Relaxed crystal structures

SrIn2WTe6 (P-3m1), relaxed in r2SCAN:
{"group": "P-3m1", "cell": {"a": 4.266, "c": 20.865}, "sites": [["Sr", "1a", 0, 0, 0], ["In", "2d", "1/3", "2/3", 0.1978], ["W", "1b", 0, 0, 0.5], ["Te", "2c", 0, 0, 0.2688], ["Te", "2d", "1/3", "2/3", 0.5677], ["Te", "2d", "1/3", "2/3", 0.8966]]}

SrIn2WTe6 (P1), relaxed in r2SCAN:
{"group": "P1", "cell": {"a": 7.213, "b": 7.049, "c": 31.998, "alpha": 89.32, "beta": 91.67, "gamma": 59.84}, "sites": [["W", "1a", 0.56, 0.465, 0.9967], ["W", "1a", 0.5605, 0.9645, 0.9973], ["W", "1a", 0.92, 0.0334, 0.0027], ["W", "1a", 0.9148, 0.5388, 0.0039], ["Te", "1a", 0.8315, 0.3237, 0.0648], ["Te", "1a", 0.8381, 0.8279, 0.065], ["Te", "1a", 0.6445, 0.1738, 0.9349], ["Te", "1a", 0.6458, 0.6742, 0.9351], ["Te", "1a", 0.3204, 0.3339, 0.0457], ["Te", "1a", 0.3217, 0.8324, 0.0457], ["Te", "1a", 0.1543, 0.1719, 0.9544], ["Te", "1a", 0.1541, 0.6674, 0.9539], ["Sr", "1a", 0.0988, 0.4186, 0.1442], ["Sr", "1a", 0.5888, 0.4129, 0.3276], ["Sr", "1a", 0.1224, 0.388, 0.5132], ["Sr", "1a", 0.6631, 0.3624, 0.6996], ["In", "1a", 0.3102, -0.0673, 0.2332], ["In", "1a", 0.8124, -0.0802, 0.2307], ["Te", "1a", 0.8819, 0.2811, 0.2269], ["Te", "1a", 0.2436, 0.5689, 0.2318], ["Te", "1a", 0.5476, -0.0805, 0.1633], ["Te", "1a", 0.5806, -0.0831, 0.2993], ["In", "1a", 0.3545, -0.0998, 0.4173], ["In", "1a", 0.8503, -0.0945, 0.4173], ["Te", "1a", 0.4232, 0.262, 0.4158], ["Te", "1a", 0.7811, 0.5441, 0.4161], ["Te", "1a", 0.0881, -0.0864, 0.3484], ["Te", "1a", 0.1163, -0.1077, 0.4841], ["In", "1a", 0.3893, -0.125, 0.6027], ["In", "1a", 0.8919, -0.1279, 0.6028], ["Te", "1a", 0.9624, 0.2324, 0.6015], ["Te", "1a", 0.3182, 0.5153, 0.6016], ["Te", "1a", 0.6263, -0.1151, 0.5339], ["Te", "1a", 0.6534, -0.1354, 0.6696], ["In", "1a", 0.414, -0.1232, 0.7869], ["In", "1a", 0.9313, -0.1677, 0.7877], ["Te", "1a", 0.516, 0.2096, 0.7879], ["Te", "1a", 0.8284, 0.5005, 0.7909], ["Te", "1a", 0.1617, -0.1434, 0.7192], ["Te", "1a", 0.1621, -0.1072, 0.8531]]}

SrIn2WTe6 (P-1), relaxed in r2SCAN:
{"group": "P-1", "cell": {"a": 7.507, "b": 13.758, "c": 14.321, "alpha": 94.6, "beta": 81.03, "gamma": 89.54}, "sites": [["W", "2i", 0.1005, 0.0853, 0.0031], ["W", "2i", 0.6537, 0.0839, 0.0098], ["Te", "2i", 0.3352, 0.0561, 0.1297], ["Te", "2i", 0.84, 0.0486, 0.1487], ["Te", "2i", 0.4112, 0.1691, 0.8976], ["Te", "2i", 0.8972, 0.1791, 0.8874], ["Te", "2i", 0.0824, 0.2707, 0.1128], ["Te", "2i", 0.6067, 0.2724, 0.1147], ["In", "2i", 0.3792, 0.3655, -0.0087], ["In", "2i", 0.8799, 0.377, -0.0036], ["Te", "2i", 0.3346, 0.5406, 0.1315], ["Te", "2i", 0.8317, 0.5438, 0.1357], ["In", "2i", -0.0201, 0.2577, 0.5078], ["In", "2i", 0.4689, 0.2327, 0.5051], ["Te", "2i", 0.2678, 0.2419, 0.355], ["Te", "2i", 0.1821, 0.2386, 0.656], ["Te", "2i", 0.7544, 0.0896, 0.4938], ["Te", "2i", 0.6992, 0.3993, 0.5078], ["Sr", "2i", 0.0629, -0.0316, 0.3178], ["Sr", "2i", 0.5212, 0.4436, 0.3001]]}

SrIn2WTe6 (P1), relaxed in r2SCAN:
{"group": "P1", "cell": {"a": 7.25, "b": 7.042, "c": 62.851, "alpha": 90.21, "beta": 88.99, "gamma": 59.8}, "sites": [["W", "1a", 0.549, 0.493, 0.9983], ["W", "1a", 0.5588, 0.96, 0.9976], ["W", "1a", 0.9105, 0.5362, 0.0007], ["W", "1a", 0.9081, 0.074, 0.0011], ["Te", "1a", 0.7917, 0.3665, 0.0335], ["Te", "1a", 0.8179, 0.854, 0.0309], ["Te", "1a", 0.6643, 0.6645, 0.9658], ["Te", "1a", 0.6535, 0.177, 0.9674], ["Te", "1a", 0.2953, 0.8682, 0.0235], ["Te", "1a", 0.3022, 0.3537, 0.0219], ["Te", "1a", 0.1681, 0.166, 0.9751], ["Te", "1a", 0.1569, 0.6788, 0.9766], ["W", "1a", 0.404, 0.3, 0.8777], ["W", "1a", 0.4086, 0.7948, 0.8779], ["W", "1a", 0.0538, 0.7263, 0.8814], ["W", "1a", 0.0539, 0.2185, 0.8813], ["Te", "1a", 0.1407, 0.4281, 0.9125], ["Te", "1a", 0.1465, 0.9254, 0.9131], ["Te", "1a", 0.3133, 0.5965, 0.8463], ["Te", "1a", 0.3174, 0.092, 0.8464], ["Te", "1a", 0.6504, 0.4234, 0.9027], ["Te", "1a", 0.6494, 0.9261, 0.9026], ["Te", "1a", 0.812, 0.5951, 0.8565], ["Te", "1a", 0.8073, 0.097, 0.8585], ["Sr", "1a", 0.0563, 0.4755, 0.0706], ["Sr", "1a", 0.9768, 0.5142, 0.1642], ["Sr", "1a", 0.9575, 0.5318, 0.2588], ["Sr", "1a", 0.9354, 0.5463, 0.3536], ["Sr", "1a", 0.9138, 0.5605, 0.4481], ["Sr", "1a", 0.8922, 0.5747, 0.5429], ["Sr", "1a", 0.8708, 0.5892, 0.6375], ["Sr", "1a", 0.8439, 0.6096, 0.7327], ["In", "1a", 0.26, 0.9785, 0.1173], ["In", "1a", 0.7235, 0.0339, 0.1161], ["Te", "1a", 0.8426, 0.3566, 0.1152], ["Te", "1a", 0.1451, 0.6533, 0.1169], ["Te", "1a", 0.5021, 0.9825, 0.082], ["Te", "1a", 0.4867, 0.0149, 0.1513], ["In", "1a", 0.2337, -0.0091, 0.2112], ["In", "1a", 0.7026, 0.0583, 0.2111], ["Te", "1a", 0.267, 0.3793, 0.2109], ["Te", "1a", 0.6692, 0.6698, 0.211], ["Te", "1a", 0.9769, 0.0182, 0.1766], ["Te", "1a", 0.9601, 0.0299, 0.2454], ["In", "1a", 0.2127, 0.0098, 0.3058], ["In", "1a", 0.68, 0.0685, 0.3058], ["Te", "1a", 0.796, 0.3931, 0.3056], ["Te", "1a", 0.0969, 0.685, 0.3057], ["Te", "1a", 0.4543, 0.0338, 0.2712], ["Te", "1a", 0.4385, 0.0443, 0.3401], ["In", "1a", 0.19, 0.0198, 0.4005], ["In", "1a", 0.6593, 0.0869, 0.4005], ["Te", "1a", 0.2239, 0.4078, 0.4003], ["Te", "1a", 0.6255, 0.6988, 0.4003], ["Te", "1a", 0.9325, 0.0482, 0.366], ["Te", "1a", 0.9169, 0.0585, 0.4347], ["In", "1a", 0.1694, 0.0382, 0.4952], ["In", "1a", 0.6367, 0.0969, 0.4952], ["Te", "1a", 0.7526, 0.4216, 0.495], ["Te", "1a", 0.0535, 0.7135, 0.495], ["Te", "1a", 0.4109, 0.0624, 0.4605], ["Te", "1a", 0.3953, 0.0727, 0.5294], ["In", "1a", 0.147, 0.0483, 0.5898], ["In", "1a", 0.6162, 0.1154, 0.5898], ["Te", "1a", 0.1808, 0.4364, 0.5896], ["Te", "1a", 0.5825, 0.7273, 0.5896], ["Te", "1a", 0.8894, 0.0766, 0.5553], ["Te", "1a", 0.8739, 0.0871, 0.624], ["In", "1a", 0.1267, 0.0664, 0.6843], ["In", "1a", 0.5933, 0.1266, 0.6843], ["Te", "1a", 0.7102, 0.4505, 0.6844], ["Te", "1a", 0.0098, 0.7426, 0.6844], ["Te", "1a", 0.3679, 0.0912, 0.6497], ["Te", "1a", 0.3516, 0.1026, 0.7186], ["In", "1a", 0.1075, 0.0969, 0.7774], ["In", "1a", 0.5639, 0.1471, 0.778], ["Te", "1a", 0.1382, 0.4818, 0.7785], ["Te", "1a", 0.5305, 0.767, 0.7804], ["Te", "1a", 0.8436, 0.1111, 0.7443], ["Te", "1a", 0.7944, 0.2082, 0.8106]]}

SrIn2WTe6 (P1), relaxed in r2SCAN:
{"group": "P1", "cell": {"a": 7.221, "b": 14.095, "c": 32.983, "alpha": 89, "beta": 95.68, "gamma": 59.74}, "sites": [["W", "1a", 0.57, 0.2325, 0.9967], ["W", "1a", 0.5703, 0.4824, 0.9975], ["W", "1a", 0.5702, 0.7333, 0.9976], ["W", "1a", 0.5707, 0.9836, 0.9977], ["W", "1a", 0.9301, 0.017, 0.0042], ["W", "1a", 0.9308, 0.2672, 0.0043], ["W", "1a", 0.9307, 0.5182, 0.0044], ["W", "1a", 0.9309, 0.7679, 0.0052], ["Te", "1a", 0.8673, 0.1559, 0.0639], ["Te", "1a", 0.874, 0.4052, 0.064], ["Te", "1a", 0.8692, 0.6564, 0.0649], ["Te", "1a", 0.8724, 0.9058, 0.0651], ["Te", "1a", 0.6283, 0.0947, 0.9368], ["Te", "1a", 0.6318, 0.3441, 0.9371], ["Te", "1a", 0.627, 0.5953, 0.9378], ["Te", "1a", 0.6338, 0.8445, 0.938], ["Te", "1a", 0.3559, 0.16, 0.0456], ["Te", "1a", 0.3572, 0.4093, 0.0455], ["Te", "1a", 0.3561, 0.6604, 0.0458], ["Te", "1a", 0.3549, 0.9102, 0.0457], ["Te", "1a", 0.1458, 0.0904, 0.9561], ["Te", "1a", 0.1447, 0.3402, 0.9561], ["Te", "1a", 0.1437, 0.5913, 0.9564], ["Te", "1a", 0.145, 0.8405, 0.9563], ["Sr", "1a", -0.2456, 0.3261, 0.1563], ["Sr", "1a", 0.746, 0.6772, 0.8461], ["Sr", "1a", -0.1137, 0.291, 0.3214], ["Sr", "1a", -0.119, 0.7915, 0.3168], ["Sr", "1a", 0.0027, 0.2516, 0.5017], ["Sr", "1a", 0.0025, 0.7516, 0.5012], ["Sr", "1a", 0.1255, 0.2117, 0.6855], ["Sr", "1a", 0.1269, 0.712, 0.6823], ["In", "1a", 0.0763, 1.0464, 0.2304], ["In", "1a", 0.087, 0.5568, 0.2255], ["In", "1a", 0.5502, 0.0659, 0.227], ["In", "1a", 0.5654, 0.5773, 0.2305], ["Te", "1a", 0.6521, 0.2342, 0.2352], ["Te", "1a", 0.6689, 0.7408, 0.2243], ["Te", "1a", -0.0105, 0.3865, 0.2321], ["Te", "1a", -0.0335, 0.8847, 0.224], ["Te", "1a", 0.2427, 0.0891, 0.162], ["Te", "1a", 0.3068, 0.5688, 0.1611], ["Te", "1a", 0.364, 0.0436, 0.295], ["Te", "1a", 0.3625, 0.5492, 0.2941], ["In", "1a", 0.2094, 1.003, 0.4109], ["In", "1a", 0.2065, 0.5056, 0.4106], ["In", "1a", 0.6793, 0.0361, 0.4108], ["In", "1a", 0.6766, 0.5387, 0.4108], ["Te", "1a", 0.243, 0.1974, 0.4111], ["Te", "1a", 0.2396, 0.6994, 0.4101], ["Te", "1a", 0.6432, 0.3443, 0.4107], ["Te", "1a", 0.6454, 0.8426, 0.4101], ["Te", "1a", -0.0999, 0.0344, 0.3449], ["Te", "1a", -0.1021, 0.5359, 0.3446], ["Te", "1a", -0.0131, 0.0066, 0.4771], ["Te", "1a", -0.0133, 0.507, 0.4769], ["In", "1a", 0.3299, 0.9679, 0.5925], ["In", "1a", 0.33, 0.4663, 0.5924], ["In", "1a", 0.796, -0.0019, 0.5923], ["In", "1a", 0.7964, 0.4967, 0.5927], ["Te", "1a", 0.9126, 0.16, 0.593], ["Te", "1a", 0.9122, 0.659, 0.5926], ["Te", "1a", 0.2139, 0.3044, 0.593], ["Te", "1a", 0.2142, 0.8055, 0.5923], ["Te", "1a", 0.5194, -0.0036, 0.5261], ["Te", "1a", 0.5193, 0.4963, 0.5263], ["Te", "1a", 0.6077, -0.0316, 0.6586], ["Te", "1a", 0.6062, 0.4677, 0.6588], ["In", "1a", 0.4364, 0.9435, 0.7727], ["In", "1a", 0.4402, 0.427, 0.7774], ["In", "1a", 0.9275, -0.0424, 0.7762], ["In", "1a", 0.9252, 0.4411, 0.7725], ["Te", "1a", 0.4978, 0.1233, 0.7777], ["Te", "1a", 0.4938, 0.6149, 0.7733], ["Te", "1a", 0.8703, 0.2593, 0.7772], ["Te", "1a", 0.87, 0.7713, 0.7705], ["Te", "1a", 0.135, -0.0405, 0.7082], ["Te", "1a", 0.1449, 0.454, 0.7089], ["Te", "1a", 0.2542, 0.9152, 0.841], ["Te", "1a", 1.1992, 0.4353, 0.8416]]}

SrIn2WTe6 (P1), relaxed in r2SCAN:
{"group": "P1", "cell": {"a": 7.234, "b": 6.932, "c": 33.018, "alpha": 93.53, "beta": 98.2, "gamma": 60.41}, "sites": [["W", "1a", 0.57, 0.465, 0.9967], ["W", "1a", 0.5695, 0.9652, 0.9973], ["W", "1a", 0.9305, 0.0376, 0.0039], ["W", "1a", 0.9306, 0.5361, 0.0038], ["Te", "1a", 0.8678, 0.3373, 0.0643], ["Te", "1a", 0.8722, 0.8347, 0.0641], ["Te", "1a", 0.631, 0.1648, 0.9365], ["Te", "1a", 0.6304, 0.6666, 0.9365], ["Te", "1a", 0.3541, 0.3385, 0.0447], ["Te", "1a", 0.3555, 0.8368, 0.0454], ["Te", "1a", 0.1465, 0.1639, 0.956], ["Te", "1a", 0.1456, 0.6642, 0.9559], ["Sr", "1a", -0.1507, 0.8482, 0.1749], ["Sr", "1a", -0.1801, 0.4, 0.3168], ["Sr", "1a", -0.1145, 0.4049, 0.4995], ["Sr", "1a", 0.0133, 0.3941, 0.6823], ["In", "1a", 0.2191, 0.2589, 0.2258], ["Te", "1a", 0.3551, 1.2422, 0.1526], ["Te", "1a", 0.7722, 0.4757, 0.2161], ["Te", "1a", 0.1121, 0.9294, 0.2582], ["Te", "1a", 0.3207, 0.4892, 0.2927], ["In", "1a", 0.0924, 0.8661, 0.407], ["In", "1a", 0.5626, -0.0566, 0.4092], ["Te", "1a", 0.1296, 0.2608, 0.4088], ["Te", "1a", 0.5286, 0.5517, 0.4084], ["Te", "1a", -0.2324, -0.0793, 0.3416], ["Te", "1a", -0.123, -0.0982, 0.4746], ["In", "1a", 0.2163, 0.8728, 0.5911], ["In", "1a", 0.685, -0.0744, 0.5912], ["Te", "1a", 0.8004, 0.2556, 0.5911], ["Te", "1a", 0.1007, 0.5429, 0.5911], ["Te", "1a", 0.4058, -0.0964, 0.5247], ["Te", "1a", 0.4956, -0.1047, 0.6578], ["In", "1a", 0.3337, 0.8599, 0.7741], ["In", "1a", 0.8129, -0.0792, 0.7741], ["Te", "1a", 0.3794, 0.2462, 0.7737], ["Te", "1a", 0.7665, 0.5342, 0.7733], ["Te", "1a", 0.0281, -0.1062, 0.7073], ["Te", "1a", 0.1193, -0.1143, 0.8406], ["In", "1a", 0.1211, 0.3808, 0.853]]}

SrIn2WTe6 (P-1), relaxed in r2SCAN:
{"group": "P-1", "cell": {"a": 7.209, "b": 13.877, "c": 38.431, "alpha": 85.51, "beta": 88.25, "gamma": 60.61}, "sites": [["W", "2i", 0.1783, 0.0174, 0.0026], ["W", "2i", 0.1786, 0.2675, 0.0026], ["W", "2i", 0.1785, 0.5171, 0.0026], ["W", "2i", 0.1781, 0.7672, 0.0029], ["Te", "2i", 0.0819, 0.156, 0.0543], ["Te", "2i", 0.0838, 0.4052, 0.0544], ["Te", "2i", 0.0831, 0.6551, 0.0544], ["Te", "2i", 0.0828, 0.9059, 0.0545], ["Te", "2i", 0.5751, 0.1613, 0.0381], ["Te", "2i", 0.5746, 0.4107, 0.0384], ["Te", "2i", 0.5748, 0.6606, 0.0387], ["Te", "2i", 0.5745, 0.9109, 0.0385], ["In", "2i", 0.2413, 1.0601, 0.1903], ["In", "2i", 0.7243, 0.0831, 0.1904], ["Te", "2i", 0.8333, 0.2518, 0.1945], ["Te", "2i", 0.1324, 0.8894, 0.1944], ["Te", "2i", 0.4794, 0.0845, 0.1365], ["Te", "2i", 0.4861, 0.0579, 0.2491], ["Sr", "2i", 0.0254, 0.2771, 0.2692], ["Sr", "2i", 0.9488, 0.8293, 0.2692], ["In", "2i", 0.2592, 1.0167, 0.3474], ["In", "2i", 0.2537, 0.5195, 0.3396], ["In", "2i", 0.7239, 0.0537, 0.3474], ["In", "2i", 0.7285, 0.5545, 0.3397], ["Te", "2i", 0.2922, 0.2147, 0.3476], ["Te", "2i", 0.2939, 0.7138, 0.3403], ["Te", "2i", 0.6884, 0.3598, 0.3403], ["Te", "2i", 0.6909, 0.8556, 0.3476], ["Te", "2i", -0.0115, 0.048, 0.2916], ["Te", "2i", -0.0121, 0.5504, 0.2817], ["Te", "2i", -0.0054, 0.0222, 0.4037], ["Te", "2i", -0.0057, 0.5238, 0.3968], ["Sr", "2i", -0.0101, 0.2699, 0.4222], ["Sr", "2i", 0.0016, 0.766, 0.4222], ["In", "2i", 0.264, 0.9877, 0.5], ["In", "2i", 0.2659, 0.4871, 0.5], ["Te", "2i", 0.8476, 0.1791, 0.5], ["Te", "2i", 0.8501, 0.6777, 0.5], ["Te", "2i", 0.4969, 0.013, 0.4435], ["Te", "2i", 0.4968, 0.5132, 0.4427]]}

SrIn2WTe6 (P-1), relaxed in r2SCAN:
{"group": "P-1", "cell": {"a": 7.14, "b": 7.305, "c": 31.243, "alpha": 88.8, "beta": 83.6, "gamma": 61.64}, "sites": [["Sr", "2i", 0.0611, 0.4596, 0.4067], ["Sr", "2i", 0.1748, 0.7668, 0.7198], ["In", "2i", 0.0523, 0.6614, 0.2314], ["In", "2i", 0.2649, 0.7626, 0.4986], ["In", "2i", 0.3286, 0.7404, 0.3225], ["In", "2i", 0.4173, 0.0367, 0.2262], ["W", "2i", 0.2165, 0.8217, 0.9966], ["W", "2i", 0.2839, 0.1786, 0.0032], ["Te", "2i", 0.0323, 0.9892, 0.4314], ["Te", "2i", 0.0452, 0.0926, 0.0658], ["Te", "2i", 0.0607, 0.5825, 0.0464], ["Te", "2i", 0.0822, 0.2276, 0.6794], ["Te", "2i", 0.0776, 0.328, 0.1872], ["Te", "2i", 0.2068, 0.9883, 0.8113], ["Te", "2i", 0.2977, 0.3552, 0.5013], ["Te", "2i", 0.2908, 0.1376, 0.3162], ["Te", "2i", 0.4266, 0.5523, 0.6239], ["Te", "2i", 0.4399, 0.4173, 0.9535], ["Te", "2i", 0.4562, 0.9069, 0.934], ["Te", "2i", 0.4659, 0.6275, 0.228]]}
